Relaxed structures: F-43m ScPtSb(110) on Fm-3m RbBr(100)

5 cells of ScPtSb(110) on 6 of RbBr(100), with [1-11] along [01-3]; the film is strained by +2.6% and −3.2% in the plane and +0.1% along its normal. The learned potential PET-MAD placed the film on the substrate, for up to three pairs of terminations. DFT then relaxed up to 6 Å on each side of the interface, with the rest of the substrate held and the rest of the film rigid, and the same atoms of each slab alone.

The interface (36 Br, 50 Pt, 36 Rb, 50 Sb and 50 Sc atoms), relaxed in r2SCAN+rVV10:
222
Lattice="4.8483 9.6966 0 -9.6966 9.6966 0 0 0 56" pbc="T T F"
Rb -2.424 2.425 7.493
Br -0.001 4.847 7.493
Rb -7.272 7.273 7.493
Rb -2.424 7.273 7.493
Rb 2.424 7.273 7.493
Br -4.849 9.696 7.493
Br -0.001 9.696 7.493
Br 4.847 9.696 7.493
Rb -7.272 12.121 7.493
Rb -2.424 12.121 7.493
Br -4.849 14.544 7.493
Br -0.001 14.544 7.493
Rb -4.837 4.857 10.907
Rb 0.011 4.857 10.907
Br -2.429 7.272 10.915
Br 2.419 7.272 10.915
Rb -9.685 9.705 10.907
Rb -4.837 9.705 10.907
Rb 0.011 9.705 10.907
Br -7.277 12.121 10.915
Br -2.429 12.121 10.915
Br 2.419 12.121 10.915
Rb -4.837 14.554 10.907
Br -2.429 16.969 10.915
Br 0 0 14.347
Rb -2.424 2.424 14.347
Br -4.848 4.848 14.347
Br 0 4.848 14.347
Rb -7.272 7.272 14.347
Rb -2.424 7.272 14.347
Rb 2.424 7.272 14.347
Br -4.848 9.697 14.347
Br 0 9.697 14.347
Rb -7.272 12.121 14.347
Rb -2.424 12.121 14.347
Br -4.848 14.545 14.347
Rb 0 0 17.775
Br -2.424 2.424 17.775
Rb -4.848 4.848 17.775
Rb 0 4.848 17.775
Br -7.272 7.272 17.775
Br -2.424 7.272 17.775
Br 2.424 7.272 17.775
Rb -4.848 9.697 17.775
Rb 0 9.697 17.775
Br -7.272 12.121 17.775
Br -2.424 12.121 17.775
Rb -4.848 14.545 17.775
Rb 2.426 12.111 21.026
Rb -2.429 16.96 21.104
Rb -2.372 7.172 21.195
Rb 2.388 7.381 21.233
Br -9.693 9.697 21.194
Br -0.004 14.534 21.205
Br 0.137 4.842 21.296
Br -4.72 9.627 21.305
Br -4.985 14.571 21.274
Br -0.11 9.717 21.384
Rb -7.201 11.993 21.352
Rb -2.504 12.204 21.36
Br -2.332 2.607 24.156
Br -2.479 16.907 24.297
Rb -9.578 9.705 24.703
Rb -0.175 14.503 24.677
Rb 0.193 4.488 24.823
Rb -5.239 14.826 24.803
Rb -4.465 9.268 24.93
Rb 0.074 10.375 25.037
Br -6.871 11.594 25.175
Br -2.84 12.491 25.216
Br 2.206 7.884 25.662
Br -2.272 6.461 26.051
Sb -5.597 7.984 28.035
Sc -7.037 11.033 28.028
Sb 2.274 11.869 27.971
Sb 1.273 4.119 28.079
Sb -1.641 9.964 28.073
Sc -3.077 12.886 28.059
Sb -4.535 15.782 28.067
Sc -4.021 5.239 28.224
Sc -0.274 7.102 28.169
Sc 3.569 9.017 28.175
Pt -8.286 8.622 28.283
Pt -4.36 10.489 28.329
Pt -0.409 12.494 28.295
Pt -1.409 4.648 28.417
Pt 2.41 6.596 28.369
Sc 0.244 11.024 30.345
Sc -2.669 16.851 30.34
Sc -0.727 3.237 30.393
Sb -2.166 6.166 30.444
Pt -4.825 6.628 30.412
Sb 1.686 8.092 30.409
Pt -0.956 8.555 30.398
Sc -3.644 9.078 30.355
Sb -8.975 10.069 30.358
Pt 2.909 10.486 30.397
Sb -5.092 12.004 30.356
Pt -7.732 12.431 30.399
Sb -1.21 13.933 30.365
Pt -3.838 14.37 30.382
Sc -6.537 14.895 30.372
Sb 1.235 4.198 32.615
Pt -1.449 4.71 32.644
Sc -4.125 5.203 32.626
Pt 2.43 6.653 32.631
Sc -0.238 7.144 32.635
Sb -5.566 8.089 32.613
Pt -8.246 8.6 32.606
Sc 3.637 9.083 32.615
Sb -1.683 10.024 32.608
Pt -4.364 10.54 32.609
Sc -7.03 11.022 32.609
Sb 2.191 11.957 32.614
Pt -0.485 12.477 32.611
Sc -3.152 12.961 32.608
Sb -4.581 15.836 32.602
Sc -0.734 3.276 34.855
Sb -2.168 6.148 34.854
Pt -4.846 6.656 34.853
Sb 1.711 8.087 34.854
Pt -0.968 8.595 34.853
Sc -3.643 9.094 34.855
Sb -8.955 10.027 34.854
Pt 2.911 10.534 34.853
Sc 0.236 11.033 34.855
Sb -5.077 11.966 34.854
Pt -7.755 12.474 34.853
Sb -1.198 13.905 34.854
Pt -3.877 14.413 34.853
Sc -6.551 14.912 34.855
Sc -2.673 16.851 34.855
Sb 1.226 4.209 37.096
Pt -1.452 4.716 37.096
Sc -4.127 5.215 37.097
Pt 2.426 6.656 37.096
Sc -0.249 7.155 37.097
Sb -5.561 8.087 37.096
Pt -8.24 8.595 37.096
Sc 3.63 9.094 37.097
Sb -1.683 10.027 37.096
Pt -4.361 10.534 37.096
Sc -7.036 11.033 37.097
Sb 2.196 11.966 37.096
Pt -0.483 12.474 37.096
Sc -3.158 12.973 37.097
Sb -4.592 15.845 37.096
Sc -0.734 3.276 39.34
Sb -2.168 6.148 39.339
Pt -4.846 6.656 39.338
Sb 1.711 8.087 39.339
Pt -0.968 8.595 39.338
Sc -3.643 9.094 39.34
Sb -8.955 10.027 39.339
Pt 2.911 10.534 39.338
Sc 0.236 11.033 39.34
Sb -5.077 11.966 39.339
Pt -7.755 12.474 39.338
Sb -1.198 13.905 39.339
Pt -3.877 14.413 39.338
Sc -6.551 14.912 39.34
Sc -2.673 16.851 39.34
Sb 1.226 4.209 41.581
Pt -1.452 4.716 41.581
Sc -4.127 5.215 41.582
Pt 2.426 6.656 41.581
Sc -0.249 7.155 41.582
Sb -5.561 8.087 41.581
Pt -8.24 8.595 41.581
Sc 3.63 9.094 41.582
Sb -1.683 10.027 41.581
Pt -4.361 10.534 41.581
Sc -7.036 11.033 41.582
Sb 2.196 11.966 41.581
Pt -0.483 12.474 41.581
Sc -3.158 12.973 41.582
Sb -4.592 15.845 41.581
Sc -0.734 3.276 43.824
Sb -2.168 6.148 43.824
Pt -4.846 6.656 43.823
Sb 1.711 8.087 43.824
Pt -0.968 8.595 43.823
Sc -3.643 9.094 43.824
Sb -8.955 10.027 43.824
Pt 2.911 10.534 43.823
Sc 0.236 11.033 43.824
Sb -5.077 11.966 43.824
Pt -7.755 12.474 43.823
Sb -1.198 13.905 43.824
Pt -3.877 14.413 43.823
Sc -6.551 14.912 43.824
Sc -2.673 16.851 43.824
Sb 1.218 4.23 46.049
Sb -5.57 8.108 46.049
Sb -1.691 10.048 46.049
Sb 2.187 11.987 46.049
Sb -4.6 15.866 46.049
Pt -1.45 4.71 46.068
Sc -4.114 5.197 46.075
Pt 2.429 6.649 46.068
Sc -0.236 7.136 46.075
Pt -8.237 8.589 46.068
Sc 3.643 9.076 46.075
Pt -4.359 10.528 46.068
Sc -7.023 11.015 46.075
Pt -0.48 12.467 46.068
Sc -3.145 12.954 46.075
Pt -4.817 6.604 48.115
Pt -0.939 8.543 48.115
Pt 2.94 10.482 48.115
Pt -7.726 12.421 48.115
Pt -3.848 14.361 48.115
Sc -0.696 3.214 48.229
Sc -3.605 9.032 48.229
Sc 0.273 10.972 48.229
Sc -6.514 14.85 48.229
Sc -2.636 16.79 48.229
Sb -2.131 6.076 48.488
Sb 1.748 8.016 48.488
Sb -8.919 9.955 48.488
Sb -5.04 11.894 48.488
Sb -1.161 13.834 48.488

The strained slab of F-43m ScPtSb(110) alone (50 Pt, 50 Sb and 50 Sc atoms), relaxed in r2SCAN+rVV10:
150
Lattice="4.8483 9.6966 0 -9.6966 9.6966 0 0 0 33.6" pbc="T T F"
Sb 1.277 4.119 6.546
Sb -5.511 7.997 6.546
Sb -1.632 9.937 6.546
Sb 2.247 11.876 6.546
Sb -4.541 15.755 6.546
Sc -4.09 5.156 6.787
Sc -0.211 7.096 6.787
Sc 3.667 9.035 6.787
Sc -6.999 10.974 6.787
Sc -3.121 12.914 6.787
Pt -1.429 4.683 6.927
Pt 2.449 6.622 6.927
Pt -8.217 8.562 6.927
Pt -4.338 10.501 6.927
Pt -0.46 12.44 6.927
Sc -0.717 3.257 8.929
Sc -3.626 9.075 8.928
Sc 0.253 11.014 8.928
Sc -6.535 14.893 8.928
Sc -2.656 16.832 8.928
Sb -2.175 6.174 8.973
Pt -4.822 6.619 8.977
Sb 1.704 8.113 8.973
Pt -0.943 8.558 8.977
Sb -8.963 10.053 8.973
Pt 2.936 10.497 8.977
Sb -5.084 11.992 8.973
Pt -7.731 12.437 8.977
Sb -1.205 13.931 8.973
Pt -3.852 14.376 8.977
Sb 1.231 4.209 11.186
Pt -1.449 4.722 11.2
Sc -4.117 5.21 11.2
Pt 2.429 6.661 11.2
Sc -0.238 7.149 11.2
Sb -5.556 8.088 11.186
Pt -8.237 8.6 11.2
Sc 3.64 9.088 11.2
Sb -1.678 10.027 11.186
Pt -4.358 10.54 11.2
Sc -7.026 11.028 11.2
Sb 2.201 11.966 11.186
Pt -0.48 12.479 11.2
Sc -3.147 12.967 11.2
Sb -4.587 15.845 11.186
Sc -0.73 3.282 13.433
Sb -2.164 6.153 13.432
Pt -4.843 6.661 13.431
Sb 1.714 8.093 13.432
Pt -0.964 8.601 13.431
Sc -3.639 9.1 13.433
Sb -8.952 10.032 13.432
Pt 2.915 10.54 13.431
Sc 0.24 11.039 13.433
Sb -5.073 11.971 13.432
Pt -7.752 12.479 13.431
Sb -1.195 13.911 13.432
Pt -3.873 14.419 13.431
Sc -6.548 14.918 13.433
Sc -2.669 16.857 13.433
Sb 1.23 4.214 15.674
Pt -1.449 4.722 15.674
Sc -4.124 5.221 15.675
Pt 2.43 6.661 15.674
Sc -0.245 7.16 15.675
Sb -5.558 8.093 15.674
Pt -8.237 8.601 15.674
Sc 3.633 9.1 15.675
Sb -1.68 10.032 15.674
Pt -4.358 10.54 15.674
Sc -7.033 11.039 15.675
Sb 2.199 11.971 15.674
Pt -0.479 12.479 15.674
Sc -3.154 12.978 15.675
Sb -4.588 15.85 15.674
Sc -0.73 3.282 17.918
Sb -2.164 6.153 17.917
Pt -4.843 6.661 17.916
Sb 1.714 8.093 17.917
Pt -0.964 8.601 17.916
Sc -3.639 9.1 17.918
Sb -8.952 10.032 17.917
Pt 2.915 10.54 17.916
Sc 0.24 11.039 17.918
Sb -5.073 11.971 17.917
Pt -7.752 12.479 17.916
Sb -1.195 13.911 17.917
Pt -3.873 14.419 17.916
Sc -6.548 14.918 17.918
Sc -2.669 16.857 17.918
Sb 1.23 4.214 20.159
Pt -1.449 4.722 20.158
Sc -4.124 5.221 20.16
Pt 2.43 6.661 20.158
Sc -0.245 7.16 20.16
Sb -5.558 8.093 20.159
Pt -8.237 8.601 20.158
Sc 3.633 9.1 20.16
Sb -1.68 10.032 20.159
Pt -4.358 10.54 20.158
Sc -7.033 11.039 20.16
Sb 2.199 11.971 20.159
Pt -0.479 12.479 20.158
Sc -3.154 12.978 20.16
Sb -4.588 15.85 20.159
Sc -0.73 3.282 22.402
Sb -2.164 6.153 22.402
Pt -4.843 6.661 22.401
Sb 1.714 8.093 22.402
Pt -0.964 8.601 22.401
Sc -3.639 9.1 22.402
Sb -8.952 10.032 22.402
Pt 2.915 10.54 22.401
Sc 0.24 11.039 22.402
Sb -5.073 11.971 22.402
Pt -7.752 12.479 22.401
Sb -1.195 13.911 22.402
Pt -3.873 14.419 22.401
Sc -6.548 14.918 22.402
Sc -2.669 16.857 22.402
Sb 1.221 4.235 24.627
Pt -1.446 4.715 24.645
Pt 2.433 6.655 24.645
Sb -5.566 8.114 24.627
Pt -8.234 8.594 24.645
Sb -1.688 10.053 24.627
Pt -4.355 10.533 24.645
Sb 2.191 11.993 24.627
Pt -0.477 12.473 24.645
Sb -4.597 15.871 24.627
Sc -4.111 5.203 24.653
Sc -0.232 7.142 24.653
Sc 3.646 9.081 24.653
Sc -7.02 11.021 24.653
Sc -3.141 12.96 24.653
Pt -4.814 6.609 26.693
Pt -0.935 8.548 26.693
Pt 2.943 10.488 26.693
Pt -7.723 12.427 26.693
Pt -3.844 14.366 26.693
Sc -0.693 3.22 26.806
Sc -3.602 9.038 26.806
Sc 0.277 10.977 26.806
Sc -6.511 14.856 26.806
Sc -2.632 16.795 26.806
Sb -2.128 6.082 27.066
Sb 1.751 8.021 27.066
Sb -8.915 9.961 27.066
Sb -5.037 11.9 27.066
Sb -1.158 13.839 27.066
